Relaxed structures from a DFT study of one Ar atom in amorphous sp²-bonded BN

They can include metastable forms, forms that only their symmetry keeps from distorting, and reference structures, such as a clean host or a free molecule. Many lattices were held, and may come from another functional. Learned potentials proposed many of the starting structures, and made any amorphous part.

A cell of the film with one added Ar (1 Ar, 66 B and 66 N atoms), relaxed in r2SCAN+rVV10:
133
Lattice="11.0227 0.1181 -0.1076 0.1156 10.664 0.1568 -0.1071 0.159 11.0106" pbc="T T T"
N 5.831 4.486 0.105
B 5.736 10.061 0.147
N 8.457 4.011 0.319
B 9.553 4.976 0.313
B 2.392 0.994 0.442
N 10.787 2.909 0.373
B 9.238 2.785 0.468
N 3.329 4.389 0.546
N 8.196 7.712 0.548
N 8.633 1.461 0.619
B 7.11 4.545 0.811
B 4.638 4.985 0.822
N 2.137 2.306 0.975
B 10.246 9.407 1.043
B 7.775 9.015 1.081
B 3.54 9.581 1.223
N 6.37 9.4 1.26
B 0.728 2.167 1.361
N 8.881 9.799 1.389
B 2.749 3.507 1.528
N 9.694 5.827 1.51
B 8.805 7.037 1.632
N 2.507 10.536 1.575
B 8.848 0.49 1.705
N 4.796 6.066 1.715
N 4.105 8.437 1.94
N 7.153 5.32 2.017
B 5.561 8.524 2.079
N 0.342 9.459 2.052
B 6.106 6.292 2.244
B 1.175 10.62 2.194
B 3.806 7.02 2.251
N 0.465 1.259 2.439
B 10.95 5.885 2.38
Ar 5.62 1.849 2.46
B 8.471 5.58 2.729
N 0.497 7.035 2.818
B 11.048 8.559 2.902
N 2.689 3.713 3.004
N 8.613 7.086 3.037
N 6.241 7.57 2.973
N 9.287 0.554 3.093
N 0.236 4.433 3.052
B 10.359 1.522 3.253
N 2.927 6.56 3.282
B 10.067 3.901 3.526
B 1.453 3.859 3.705
N 8.831 4.575 3.719
B 1.691 7.151 3.655
B 7.502 7.653 3.718
B 3.66 3.732 4.092
N 10.247 2.6 4.208
N 10.451 8.982 4.169
B 9.539 10.106 4.272
B 3.741 6.145 4.429
N 4.452 4.893 4.487
N 1.541 7.856 4.884
N 3.557 2.701 5.14
B 8.689 4.858 5.146
N 7.575 7.994 5.148
N 1.329 3.531 5.169
B 0.178 8.173 5.303
B 0.031 2.999 5.426
N 8.773 10.219 5.513
B 5.316 4.645 5.635
N 3.721 6.997 5.593
B 4.779 2.282 5.744
N 5.823 3.268 5.749
N 9.224 6.133 5.672
B 7.664 9.328 5.762
B 2.574 7.802 5.871
B 7.161 2.856 5.996
B 2.475 3.056 6.012
N 8.161 3.894 6.058
B 8.078 6.998 6.061
N 7.392 1.447 6.239
B 8.646 0.711 6.268
N 4.897 0.954 6.338
B 6.269 0.506 6.36
N 10.944 7.838 6.538
N 10.481 3.182 6.636
N 5.554 5.693 6.6
B 4.753 6.912 6.58
B 10.235 6.537 6.655
N 6.661 9.761 6.698
B 9.198 3.656 7.042
N 2.351 8.414 7.195
N 9.744 0.859 7.264
B 10.659 1.967 7.413
N 7.515 6.796 7.444
N 2.659 3.063 7.48
N 4.837 8.093 7.484
B 6.612 5.655 7.632
B 0.999 8.082 7.635
B 4.337 0.723 7.682
B 6.122 8.796 7.68
B 3.653 8.891 7.75
N 10.492 5.911 7.929
B 3.911 3.082 8.334
N 3.844 10.234 8.431
N 0.67 1.893 8.47
B 1.587 3.032 8.508
N 8.988 3.881 8.459
N 4.706 1.884 8.59
B 7.908 7.616 8.601
N 6.58 4.681 8.749
B 9.853 10.86 8.727
B 9.896 4.941 8.807
B 10.473 7.05 8.845
N 7.024 8.74 8.87
B 7.614 3.686 8.99
N 0.533 7.922 9.02
B 1 0.76 9.254
B 5.953 1.654 9.318
N 4.077 4.205 9.252
N 9.122 7.41 9.326
B 7.416 10.05 9.404
N 0.135 10.393 9.448
N 7.168 2.379 9.49
N 8.619 10.75 9.475
N 1.576 3.842 9.712
B 5.445 4.482 9.695
B 0.143 8.995 9.885
B 3.468 10.578 9.859
N 6.342 0.319 10.024
N 2.236 0.722 10.04
B 2.922 4.241 10.162
N 10.4 5.153 10.219
B 7.854 1.223 10.256
B 0.29 3.912 10.53
B 9.169 8.034 10.585
N 10.34 8.76 10.909
N 4.221 10.137 11.021

A cell of the film with one added Ar (1 Ar, 66 B and 66 N atoms), relaxed in r2SCAN+rVV10:
133
Lattice="11.0227 0.1181 -0.1076 0.1156 10.664 0.1568 -0.1071 0.159 11.0106" pbc="T T T"
N 5.841 4.472 0.117
B 5.741 10.079 0.165
N 8.464 4.01 0.317
B 9.56 4.973 0.309
B 2.394 0.983 0.449
N 10.791 2.904 0.377
B 9.242 2.785 0.467
N 8.629 1.465 0.616
N 3.352 4.352 0.567
N 8.192 7.712 0.557
B 7.121 4.539 0.818
B 4.653 4.961 0.846
N 2.136 2.292 0.981
B 10.242 9.412 1.031
B 7.775 9.018 1.088
B 3.55 9.582 1.237
N 6.375 9.411 1.276
B 0.728 2.158 1.366
N 8.881 9.805 1.383
B 2.757 3.482 1.542
N 9.7 5.824 1.507
B 8.81 7.033 1.635
N 2.511 10.528 1.586
B 8.844 0.495 1.701
N 4.807 6.049 1.734
N 4.116 8.432 1.948
N 7.165 5.315 2.021
N 0.341 9.457 2.034
B 5.569 8.524 2.09
B 1.175 10.614 2.196
B 6.117 6.286 2.251
B 3.818 7.012 2.258
N 0.467 1.252 2.446
B 10.956 5.881 2.376
B 8.481 5.575 2.73
N 0.501 7.034 2.803
B 11.045 8.557 2.882
N 2.692 3.695 3.013
N 8.624 7.08 3.041
N 6.255 7.567 2.974
N 9.283 0.56 3.089
N 0.243 4.431 3.054
B 10.359 1.521 3.256
N 2.926 6.549 3.276
B 10.075 3.898 3.528
B 1.694 7.156 3.641
B 1.457 3.854 3.71
N 8.839 4.568 3.718
B 7.514 7.652 3.719
B 3.66 3.72 4.101
N 10.444 8.981 4.146
N 10.255 2.597 4.214
B 9.539 10.11 4.262
B 3.731 6.134 4.43
N 4.446 4.884 4.495
N 1.545 7.876 4.86
N 3.559 2.686 5.145
B 8.686 4.853 5.143
N 7.585 7.999 5.147
N 1.335 3.533 5.175
B 0.177 8.176 5.276
B 0.035 3.002 5.431
N 8.787 10.224 5.511
B 5.309 4.641 5.643
N 3.708 6.99 5.589
B 4.781 2.273 5.749
N 9.214 6.129 5.669
N 5.82 3.265 5.758
B 7.68 9.332 5.761
B 2.57 7.812 5.854
B 7.16 2.855 5.998
B 2.479 3.053 6.017
N 8.158 3.893 6.058
B 8.072 6.998 6.061
N 7.397 1.448 6.235
B 8.653 0.719 6.263
N 4.904 0.945 6.341
B 6.279 0.505 6.36
N 10.943 7.833 6.504
N 10.483 3.194 6.639
N 5.544 5.695 6.604
B 10.232 6.538 6.639
B 4.747 6.918 6.569
N 6.679 9.764 6.699
B 9.197 3.664 7.043
N 2.343 8.432 7.174
N 9.747 0.872 7.263
B 10.664 1.979 7.415
N 7.503 6.801 7.442
N 4.834 8.112 7.449
N 2.666 3.067 7.484
B 6.603 5.658 7.635
B 0.983 8.106 7.604
B 4.345 0.719 7.685
B 6.121 8.801 7.669
B 3.648 8.906 7.728
N 10.485 5.926 7.923
B 3.917 3.076 8.338
N 3.846 10.234 8.435
N 0.676 1.903 8.47
B 1.596 3.039 8.513
N 8.989 3.892 8.459
N 4.711 1.879 8.589
B 7.887 7.616 8.605
B 9.845 10.877 8.727
N 6.579 4.686 8.755
B 9.901 4.951 8.807
B 10.443 7.079 8.813
N 7.006 8.741 8.874
B 7.617 3.693 8.991
N 0.478 7.968 8.973
B 0.997 0.771 9.262
B 5.957 1.657 9.319
N 4.087 4.188 9.266
N 9.099 7.4 9.331
B 7.408 10.051 9.406
N 7.171 2.384 9.486
N 0.119 10.422 9.465
N 8.61 10.752 9.466
N 1.589 3.837 9.724
B 5.452 4.471 9.707
B 0.116 9.018 9.871
B 3.472 10.582 9.867
N 6.347 0.327 10.034
N 2.233 0.715 10.046
Ar 3.175 7.256 10.13
B 2.938 4.212 10.182
N 10.409 5.146 10.218
B 7.848 1.225 10.255
B 0.297 3.907 10.535
B 9.157 8.029 10.586
N 10.329 8.761 10.898
N 4.229 10.159 11.038

A cell of the film with one added Ar (1 Ar, 66 B and 66 N atoms), relaxed in r2SCAN+rVV10:
133
Lattice="11.0227 0.1181 -0.1076 0.1156 10.664 0.1568 -0.1071 0.159 11.0106" pbc="T T T"
N 5.811 4.465 0.119
B 5.712 10.053 0.163
N 8.438 4 0.333
B 9.528 4.971 0.323
B 2.374 0.984 0.447
N 10.765 2.899 0.37
B 9.218 2.775 0.479
N 8.609 1.453 0.643
N 3.308 4.385 0.552
N 8.163 7.715 0.569
B 7.09 4.53 0.827
B 4.619 4.977 0.829
N 2.119 2.298 0.976
B 7.748 9.018 1.109
B 10.22 9.403 1.068
B 3.518 9.571 1.23
N 6.344 9.408 1.289
B 0.708 2.16 1.358
N 8.856 9.794 1.422
B 2.733 3.498 1.532
N 9.67 5.825 1.516
B 8.778 7.033 1.647
N 2.488 10.528 1.583
B 8.828 0.485 1.735
N 4.778 6.063 1.713
N 7.132 5.31 2.03
N 4.082 8.432 1.955
B 5.537 8.522 2.1
N 0.321 9.452 2.073
B 1.154 10.614 2.2
B 6.087 6.285 2.25
B 3.787 7.013 2.255
N 0.44 1.254 2.432
B 10.933 5.88 2.378
B 8.452 5.571 2.739
N 0.485 7.025 2.815
B 11.035 8.544 2.917
N 2.682 3.703 3.009
N 0.228 4.429 3.046
N 6.22 7.561 2.985
N 9.282 0.542 3.122
N 8.59 7.075 3.053
B 10.35 1.517 3.265
N 2.915 6.548 3.29
B 10.063 3.898 3.527
B 1.445 3.865 3.709
N 8.824 4.566 3.725
B 1.67 7.116 3.671
B 7.479 7.641 3.733
B 3.658 3.739 4.094
N 10.254 2.602 4.214
N 10.435 8.952 4.186
B 9.531 10.086 4.295
B 3.739 6.135 4.431
N 4.468 4.893 4.471
N 1.502 7.77 4.922
N 3.549 2.729 5.159
N 1.32 3.562 5.179
B 8.682 4.847 5.152
N 7.552 7.98 5.164
B 0.147 8.13 5.325
Ar 1.62 0.242 5.362
B 0.028 3.007 5.435
N 8.762 10.197 5.536
B 5.323 4.637 5.625
N 3.707 6.968 5.607
N 5.825 3.257 5.736
N 9.21 6.124 5.684
B 4.768 2.285 5.751
B 7.646 9.314 5.777
B 2.541 7.736 5.905
B 7.158 2.842 5.994
B 2.464 3.087 6.025
N 8.159 3.877 6.063
B 8.061 6.985 6.074
N 7.378 1.432 6.243
B 8.63 0.696 6.285
N 4.879 0.954 6.345
B 6.25 0.499 6.364
N 10.479 3.173 6.647
N 5.551 5.676 6.601
B 4.746 6.891 6.588
N 10.908 7.833 6.572
B 10.209 6.526 6.68
N 6.636 9.754 6.705
B 9.191 3.64 7.051
N 2.333 8.351 7.229
N 9.72 0.855 7.285
B 10.643 1.957 7.426
N 2.638 3.06 7.491
N 7.505 6.776 7.46
N 4.824 8.072 7.491
B 6.602 5.638 7.642
B 4.317 0.71 7.686
B 0.972 8.053 7.668
B 6.101 8.789 7.689
B 3.633 8.857 7.764
N 10.463 5.898 7.95
B 3.891 3.07 8.345
N 3.821 10.214 8.431
N 0.653 1.88 8.484
B 1.565 3.024 8.518
N 8.971 3.857 8.469
N 4.684 1.868 8.6
B 7.888 7.601 8.618
B 9.833 10.849 8.745
N 6.563 4.663 8.76
B 9.871 4.924 8.82
B 10.449 7.024 8.883
N 7.006 8.73 8.876
B 7.596 3.666 8.998
N 0.508 7.898 9.055
B 0.981 0.744 9.263
B 5.932 1.638 9.329
N 4.06 4.192 9.262
N 9.095 7.394 9.355
B 7.397 10.037 9.418
N 7.148 2.363 9.503
N 0.116 10.376 9.457
N 8.6 10.736 9.495
N 1.554 3.839 9.718
B 5.428 4.464 9.708
B 0.119 8.981 9.906
B 3.447 10.56 9.862
N 6.322 0.304 10.038
N 2.218 0.707 10.046
B 2.901 4.234 10.168
N 10.376 5.149 10.23
B 7.831 1.209 10.276
B 0.268 3.906 10.536
B 9.137 8.032 10.607
N 10.308 8.76 10.93
N 4.2 10.118 11.026

A cell of the film with one added Ar (1 Ar, 66 B and 66 N atoms), relaxed in r2SCAN+rVV10:
133
Lattice="11.0227 0.1181 -0.1076 0.1156 10.664 0.1568 -0.1071 0.159 11.0106" pbc="T T T"
N 5.847 4.489 0.108
B 5.731 10.07 0.161
N 8.488 4.043 0.324
B 9.577 5.016 0.311
B 2.389 0.978 0.411
N 10.816 2.914 0.366
B 9.262 2.814 0.46
N 3.344 4.396 0.54
N 8.648 1.497 0.6
N 8.192 7.74 0.603
B 7.13 4.559 0.811
B 4.654 4.993 0.82
N 2.169 2.295 0.947
B 10.25 9.424 1.004
B 7.774 9.05 1.104
B 3.539 9.577 1.222
B 0.76 2.164 1.347
N 6.368 9.434 1.29
N 8.889 9.834 1.359
B 2.767 3.5 1.511
N 9.721 5.871 1.509
N 2.497 10.521 1.553
B 8.873 0.524 1.675
N 4.813 6.079 1.707
B 8.809 7.056 1.669
N 7.166 5.334 2.018
N 4.113 8.447 1.951
B 5.566 8.545 2.101
N 0.32 9.462 2.05
B 6.121 6.309 2.24
B 3.821 7.027 2.245
B 1.18 10.615 2.184
N 0.511 1.27 2.438
B 10.959 5.919 2.406
B 8.47 5.588 2.746
N 0.5 7.069 2.892
B 11.038 8.603 2.946
N 9.338 0.58 3.042
N 2.692 3.713 2.984
N 6.254 7.581 2.981
N 0.24 4.457 3.051
N 8.622 7.082 3.077
B 10.401 1.542 3.24
N 2.937 6.558 3.264
B 10.076 3.909 3.521
B 1.744 7.239 3.638
B 1.463 3.884 3.692
N 8.832 4.565 3.715
B 7.505 7.658 3.743
B 3.654 3.73 4.08
N 10.275 2.61 4.209
N 10.474 9.028 4.235
B 9.528 10.15 4.246
B 3.766 6.16 4.407
N 4.44 4.891 4.486
N 1.689 8.074 4.801
N 3.542 2.687 5.114
B 8.661 4.847 5.14
N 1.346 3.579 5.159
N 7.579 8.023 5.171
B 0.305 8.15 5.282
B 0.047 3.049 5.42
N 8.621 10.363 5.361
N 3.798 7.042 5.549
B 5.299 4.647 5.636
B 4.748 2.275 5.747
N 9.185 6.119 5.684
B 7.573 9.399 5.697
N 5.78 3.272 5.775
B 2.678 7.883 5.819
B 7.111 2.871 6.039
B 2.478 3.072 5.997
N 8.136 3.881 6.06
B 8.066 7.008 6.095
B 8.594 0.796 6.203
N 4.853 0.949 6.347
N 7.324 1.476 6.315
B 6.228 0.521 6.411
N 0.192 7.395 6.512
N 10.499 3.269 6.625
N 5.573 5.695 6.588
B 10.301 6.401 6.611
B 4.796 6.922 6.568
N 6.649 9.774 6.732
B 9.183 3.656 7.035
N 9.71 0.965 7.207
N 2.417 8.367 7.2
B 10.652 2.033 7.377
Ar 9.435 9.006 7.407
N 2.668 3.074 7.466
N 7.508 6.792 7.49
N 4.882 8.073 7.508
B 6.612 5.649 7.637
B 1.114 7.885 7.611
B 4.317 0.715 7.696
B 6.163 8.781 7.721
B 3.699 8.866 7.771
N 10.464 5.836 7.931
B 3.916 3.082 8.33
N 0.666 1.907 8.443
N 3.857 10.211 8.443
B 9.72 0.263 8.524
B 1.595 3.039 8.494
N 8.971 3.827 8.464
N 4.689 1.873 8.603
N 6.576 4.674 8.746
B 7.895 7.542 8.707
B 9.878 4.881 8.81
B 10.482 6.91 8.92
N 7.049 8.725 8.932
B 7.593 3.671 8.987
N 0.521 7.832 8.98
B 0.992 0.744 9.196
N 4.09 4.205 9.248
B 5.934 1.647 9.338
N 0.132 10.366 9.333
B 7.433 10.066 9.436
N 7.132 2.393 9.517
N 9.095 7.235 9.454
N 8.614 10.824 9.462
N 1.598 3.84 9.704
B 5.453 4.478 9.698
B 0.135 8.965 9.802
B 3.46 10.556 9.858
N 6.333 0.313 10.033
N 2.211 0.69 10.014
B 2.939 4.241 10.156
N 10.43 5.15 10.209
B 7.86 1.26 10.251
B 0.321 3.907 10.523
B 9.166 7.995 10.63
N 10.324 8.793 10.847
N 4.217 10.134 11.025

A cell of the film (66 B and 66 N atoms), relaxed in r2SCAN+rVV10:
132
Lattice="11.0227 0.1181 -0.1076 0.1156 10.664 0.1568 -0.1071 0.159 11.0106" pbc="T T T"
N 5.83 4.475 0.11
B 5.735 10.066 0.151
N 8.457 4.011 0.321
B 9.552 4.977 0.313
B 2.391 0.994 0.439
N 10.786 2.906 0.37
B 9.236 2.786 0.469
N 3.327 4.39 0.544
N 8.627 1.464 0.623
N 8.193 7.717 0.55
B 7.109 4.541 0.815
B 4.637 4.983 0.823
N 2.136 2.305 0.972
B 10.245 9.409 1.045
B 7.773 9.021 1.086
B 3.539 9.581 1.221
N 6.369 9.41 1.268
B 0.727 2.166 1.36
N 8.88 9.803 1.392
B 2.748 3.506 1.525
N 9.694 5.83 1.509
B 8.804 7.039 1.633
N 2.506 10.536 1.573
B 8.844 0.493 1.709
N 4.796 6.066 1.712
N 4.104 8.437 1.938
N 7.153 5.321 2.018
B 5.559 8.527 2.082
N 0.341 9.459 2.054
B 6.106 6.293 2.242
B 3.806 7.021 2.248
B 1.174 10.62 2.194
N 0.465 1.259 2.438
B 10.95 5.885 2.379
B 8.471 5.582 2.729
N 0.497 7.035 2.818
B 11.049 8.559 2.903
N 2.692 3.711 3.001
N 0.239 4.432 3.05
N 8.612 7.088 3.038
N 6.24 7.571 2.972
N 9.289 0.553 3.096
B 10.359 1.522 3.254
N 2.928 6.56 3.281
B 10.069 3.903 3.525
B 1.455 3.856 3.702
N 8.834 4.579 3.719
B 1.691 7.149 3.656
B 7.5 7.654 3.718
B 3.662 3.734 4.09
N 10.247 2.601 4.207
N 10.453 8.981 4.171
B 9.54 10.105 4.275
B 3.743 6.146 4.428
N 4.455 4.894 4.485
N 1.54 7.849 4.887
N 3.561 2.701 5.136
B 8.691 4.86 5.146
N 7.572 7.994 5.149
N 1.331 3.525 5.165
B 0.178 8.171 5.306
B 0.031 2.998 5.424
N 8.774 10.217 5.515
B 5.32 4.645 5.632
N 3.723 6.997 5.593
B 4.783 2.282 5.74
N 5.827 3.268 5.744
N 9.225 6.136 5.674
B 7.665 9.328 5.763
B 2.574 7.799 5.873
B 7.164 2.856 5.993
B 2.477 3.053 6.008
N 8.163 3.895 6.057
B 8.077 6.999 6.062
N 7.394 1.447 6.239
B 8.647 0.711 6.269
N 4.9 0.955 6.337
B 6.272 0.507 6.36
N 10.943 7.84 6.541
N 10.482 3.181 6.635
N 5.556 5.692 6.599
B 4.755 6.912 6.58
B 10.235 6.539 6.657
N 6.662 9.762 6.7
B 9.2 3.656 7.042
N 2.352 8.412 7.197
N 9.744 0.859 7.266
B 10.66 1.967 7.412
N 7.515 6.796 7.446
N 2.66 3.062 7.477
N 4.838 8.092 7.484
B 6.612 5.655 7.633
B 0.999 8.082 7.638
B 4.339 0.724 7.68
B 6.122 8.797 7.681
B 3.654 8.89 7.75
N 10.491 5.913 7.932
B 3.912 3.082 8.332
N 3.846 10.234 8.429
N 0.672 1.892 8.468
B 1.588 3.032 8.505
N 8.989 3.881 8.459
N 4.708 1.884 8.588
B 7.907 7.615 8.604
B 9.853 10.86 8.729
N 6.58 4.681 8.752
B 9.896 4.942 8.808
B 10.472 7.051 8.848
N 7.024 8.74 8.872
B 7.615 3.686 8.99
N 0.532 7.923 9.023
B 1.001 0.759 9.252
B 5.954 1.654 9.317
N 4.077 4.205 9.251
N 9.12 7.409 9.33
B 7.417 10.051 9.406
N 0.135 10.394 9.449
N 7.169 2.379 9.489
N 8.619 10.75 9.477
N 1.576 3.842 9.709
B 5.445 4.478 9.697
B 0.142 8.996 9.887
B 3.469 10.578 9.857
N 6.343 0.32 10.025
N 2.237 0.722 10.038
B 2.921 4.24 10.16
N 10.4 5.153 10.22
B 7.852 1.224 10.258
B 0.289 3.911 10.528
B 9.166 8.036 10.587
N 10.338 8.762 10.911
N 4.222 10.138 11.021

A cell of the film with one added Ar (1 Ar, 66 B and 66 N atoms), relaxed in r2SCAN+rVV10:
133
Lattice="10.7095 0.0371 0.2202 0.0365 11.1966 -0.1122 0.2202 -0.1127 10.8775" pbc="T T T"
B 4.371 2.679 0.072
N 5.809 3.115 0.303
N 3.948 1.224 0.365
N 2.582 7.003 0.415
B 9.212 7.562 0.357
N 6.766 0.802 0.487
N 1.925 4.576 0.478
B 5.639 4.574 0.543
B 6.949 2.293 0.555
B 9.761 3.149 0.566
B 3.609 7.969 0.605
N 10.394 1.735 0.804
B 3.078 5.615 0.781
N 8.21 2.949 0.858
N 8.507 6.382 0.949
B 9.675 10.005 0.875
N 5.987 9.656 0.968
N 9.79 8.579 1.205
B 2.167 3.489 1.345
B 6.589 10.977 1.356
B 0.707 1.561 1.529
N 3.595 3.116 1.578
B 3.724 1.621 1.682
N 6.465 5.06 1.718
B 9.545 5.716 1.701
B 7.199 6.32 1.692
B 5.76 8.403 1.723
N 9.785 4.223 1.791
N 4.452 7.82 1.767
B 8.399 3.577 2.075
N 9.537 10.767 2.117
N 1.163 0.335 2.197
N 1.162 2.828 2.152
N 3.529 5.483 2.256
N 6.8 7.537 2.445
B 10.38 8.074 2.445
B 0.146 3.779 2.456
B 4.076 4.222 2.506
N 10.361 6.584 2.56
N 7.096 0.005 2.827
B 3.922 6.778 2.826
N 3.584 0.868 2.896
B 6.423 4.168 2.943
B 8.374 10.51 2.92
B 10.626 11.174 2.892
B 2.332 0.204 3.075
N 0.542 8.719 3.208
N 7.706 3.561 3.367
N 5.136 3.907 3.486
B 0.112 5.884 3.505
N 0.116 4.478 3.684
N 2.789 7.637 3.67
B 6.035 7.662 3.678
B 1.422 7.742 3.787
B 0.868 9.98 3.891
B 6.694 0.567 4.079
B 4.334 1.125 4.122
N 8.521 9.743 4.148
N 2.235 10.497 4.097
N 4.858 6.927 4.18
N 6.193 8.948 4.309
N 10.577 11.051 4.388
B 8.207 2.717 4.518
B 3.801 7.985 4.493
N 5.329 0.11 4.567
N 0.732 6.71 4.588
B 5.226 9.907 4.683
B 4.562 3.619 4.796
N 7.622 1.422 4.91
B 7.491 9.106 4.854
N 4.08 2.257 4.993
B 9.379 10.526 4.975
B 10.486 3.936 5.17
N 3.974 9.246 5.34
B 3.043 10.481 5.276
N 9.332 3.166 5.422
B 0.947 5.76 5.485
B 4.948 6.189 5.693
N 4.438 4.668 5.808
N 0.664 4.574 6.031
N 6.495 6.254 6.083
B 3.556 1.766 6.244
N 7.673 8.647 6.223
B 8.135 0.948 6.284
N 8.831 10.833 6.304
N 3.258 0.282 6.42
B 7.107 5.139 6.547
N 4.175 7.135 6.717
B 7.337 7.345 6.736
B 4.057 8.588 6.726
Ar 0.839 8.989 6.841
B 9 3.057 6.946
B 8.368 9.638 7.036
B 3.937 4.164 7.099
N 8.066 4.484 7.206
N 3.551 2.74 7.299
N 8.198 1.878 7.362
B 10.721 4.501 7.541
B 3.62 10.938 7.651
N 10.23 3.233 7.814
B 8.707 5.643 7.846
B 3.662 6.508 7.946
N 8.075 6.939 7.912
N 3.816 9.457 7.851
N 3.88 5.09 8.234
N 10.122 5.652 8.16
N 8.765 9.252 8.383
B 8.544 1.268 8.621
B 3.639 2.183 8.634
B 8.81 7.882 8.727
N 3.619 0.714 8.832
N 2.948 7.375 8.868
N 7.785 0.111 9.03
B 3.635 8.643 9.1
B 10.25 2.902 9.194
B 10.544 6.368 9.315
B 8.861 10.326 9.327
N 9.625 1.621 9.479
B 4.222 4.484 9.545
N 4.047 3.062 9.671
N 5.544 10.675 9.707
N 1.058 5.945 9.765
N 9.658 7.411 9.802
B 6.755 0.156 10.031
B 4.354 0.363 10.03
B 2.23 6.785 9.995
N 10.698 3.698 10.297
B 1.062 4.64 10.396
N 4.131 8.86 10.457
N 9.728 10.577 10.487
B 9.982 0.836 10.65
B 5.311 9.667 10.688
N 4.738 5.147 10.755

A cell of the film with one added Ar (1 Ar, 66 B and 66 N atoms), relaxed in r2SCAN+rVV10:
133
Lattice="10.7095 0.0371 0.2202 0.0365 11.1966 -0.1122 0.2202 -0.1127 10.8775" pbc="T T T"
N 2.177 4.205 0.039
N 4.546 5.173 0.241
N 3.997 1.618 0.35
B 9.731 2.71 0.347
N 5.982 3.156 0.252
N 2.726 6.952 0.3
N 6.786 0.785 0.387
B 9.371 7.6 0.413
B 7.108 2.225 0.523
B 3.374 8.195 0.583
N 10.389 1.423 0.668
B 5.806 4.522 0.674
N 8.336 2.884 0.818
B 9.864 9.842 0.835
N 5.78 9.738 0.893
B 3.567 5.963 0.988
N 8.48 6.787 1.241
N 10.284 8.495 1.172
B 2.109 3.566 1.312
B 6.572 10.959 1.265
B 0.631 1.574 1.452
B 3.741 1.96 1.735
N 6.802 4.965 1.743
N 0.845 3.013 1.832
B 7.176 6.471 1.776
B 5.478 8.58 1.764
B 8.189 3.907 1.86
N 4.076 8.211 1.859
N 3.379 3.37 2.038
N 9.466 4.625 1.986
B 9.499 6.015 2.017
N 9.663 10.638 2.055
N 1.181 0.483 2.251
N 3.562 5.812 2.435
N 6.346 7.499 2.426
B 10.772 8.073 2.546
B 10.591 3.981 2.626
N 7.217 11.094 2.579
N 3.643 1.03 2.82
B 3.978 4.427 2.762
N 10.53 6.679 2.79
B 8.446 10.369 2.785
B 3.64 7.179 2.858
B 10.705 11.091 2.886
B 6.449 4.126 3.043
B 2.388 0.385 3.079
N 7.614 3.376 3.276
N 0.967 8.634 3.356
N 5.155 4.077 3.607
N 0.119 4.476 3.717
B 0.307 5.91 3.729
B 5.922 7.659 3.83
B 6.785 0.528 3.919
B 1.098 9.976 3.95
N 8.54 9.516 3.956
B 4.374 1.27 4.084
N 2.347 10.725 4.126
N 3.154 7.628 4.174
B 1.721 7.654 4.179
N 6.087 9.053 4.246
N 5.417 0.305 4.425
B 8.134 2.637 4.43
N 10.621 10.847 4.358
B 7.459 8.954 4.705
B 5.201 10.096 4.701
N 7.798 1.28 4.785
N 1.061 6.531 4.818
N 5.3 6.772 4.787
B 9.402 10.254 4.833
B 4.683 3.605 4.929
N 3.989 2.35 5.024
B 10.362 4.083 5.2
B 4.024 7.329 5.227
B 3.061 10.846 5.375
N 8.974 3.43 5.466
B 5.781 5.653 5.5
N 4.108 9.884 5.592
N 7.243 5.67 5.699
B 1.44 5.592 5.907
N 0.502 4.51 6.031
N 4.799 4.585 6.008
N 7.798 8.294 5.995
N 8.78 10.559 6.139
B 8.224 0.734 6.153
B 7.975 4.501 6.15
B 3.292 2.007 6.256
N 2.892 0.633 6.541
B 7.728 6.921 6.455
N 3.767 7.702 6.622
B 3.549 4.463 6.803
B 3.791 9.125 6.763
N 2.545 5.596 6.927
B 8.397 9.327 6.858
B 8.993 2.897 7.101
N 8.275 1.606 7.279
N 3.195 3.06 7.258
N 8.169 4.153 7.489
B 2.947 6.929 7.48
B 10.773 4.264 7.577
N 8.315 6.672 7.75
N 10.358 2.931 7.776
B 3.178 0.082 7.871
B 8.799 5.34 7.98
N 3.308 9.808 7.954
N 8.782 9.023 8.245
N 10.184 5.325 8.375
B 8.505 0.989 8.544
B 3.505 2.492 8.553
B 8.902 7.658 8.636
N 2.637 7.52 8.797
N 3.404 1.063 8.901
N 7.724 11.049 8.861
B 10.303 2.617 9.147
B 3.229 8.868 9.091
B 8.776 10.056 9.243
Ar 5.88 7.145 9.259
B 10.557 6.186 9.408
N 9.555 1.38 9.45
N 4.297 3.304 9.461
N 5.32 10.858 9.688
N 1.085 5.772 9.848
N 9.659 7.262 9.831
B 2.209 6.699 9.94
B 6.664 0.107 9.958
B 4.205 0.639 10.036
B 1.106 4.393 10.248
N 10.727 3.436 10.274
B 3.791 4.269 10.371
N 9.643 10.297 10.429
N 3.78 9.104 10.451
B 9.933 0.521 10.565
B 4.951 2.596 10.576
B 5.031 9.843 10.658
